Relaxed crystal structures

Mg2Be2As3 (R-3m), relaxed in r2SCAN:
{"group": "R-3m", "cell": {"a": 3.732, "c": 30.022}, "sites": [["As", "3a", 0, 0, 0], ["As", "6c", 0, 0, 0.2178], ["Mg", "6c", 0, 0, 0.3881], ["Be", "6c", 0, 0, 0.1417]]}

MgBeAs (P4/nmm), relaxed in r2SCAN:
{"group": "P4/nmm", "origin": 2, "cell": {"a": 3.611, "c": 8.016}, "sites": [["Mg", "2c", 0.25, 0.25, 0.3549], ["Be", "2a", 0.75, 0.25, 0], ["As", "2c", 0.25, 0.25, 0.8224]]}

Mg4As2N (I4/mmm), relaxed in r2SCAN:
{"group": "I4/mmm", "cell": {"a": 4.142, "c": 13.719}, "sites": [["N", "2a", 0, 0, 0], ["Mg", "4c", 0, 0.5, 0], ["Mg", "4e", 0, 0, 0.1597], ["As", "4e", 0, 0, 0.3532]]}

Li2Mg3As3 (I-4m2), relaxed in r2SCAN:
{"group": "I-4m2", "cell": {"a": 4.318, "c": 18.552}, "sites": [["Mg", "2a", 0, 0, 0], ["Mg", "4e", 0, 0, 0.3357], ["Li", "4e", 0, 0, 0.1657], ["As", "4f", 0, 0.5, 0.0839], ["As", "2d", 0, 0.5, 0.75]]}

MgAs (Fm-3m), relaxed in r2SCAN:
{"group": "Fm-3m", "cell": {"a": 5.487}, "sites": [["Mg", "4a", 0, 0, 0], ["As", "4b", 0.5, 0.5, 0.5]]}

MgBeAs2 (C2/m), relaxed in r2SCAN:
{"group": "C2/m", "cell": {"a": 7.023, "b": 3.748, "c": 10.994, "beta": 90.12}, "sites": [["As", "4i", 0.7501, 0, 0.0707], ["Mg", "4i", 0.4595, 0, 0.2137], ["As", "4i", 0.1511, 0, 0.3641], ["Be", "4i", 0.8166, 0, 0.4269]]}

Mg3AsH (Pm-3m), relaxed in r2SCAN:
{"group": "Pm-3m", "cell": {"a": 4.36}, "sites": [["As", "1a", 0, 0, 0], ["H", "1b", 0.5, 0.5, 0.5], ["Mg", "3c", 0, 0.5, 0.5]]}

Mg3CAs (Pm-3m), relaxed in r2SCAN:
{"group": "Pm-3m", "cell": {"a": 4.331}, "sites": [["As", "1a", 0, 0, 0], ["C", "1b", 0.5, 0.5, 0.5], ["Mg", "3c", 0, 0.5, 0.5]]}

Mg3CAs (Pm-3m), relaxed in PBE:
{"group": "Pm-3m", "cell": {"a": 4.362}, "sites": [["As", "1a", 0, 0, 0], ["C", "1b", 0.5, 0.5, 0.5], ["Mg", "3c", 0, 0.5, 0.5]]}
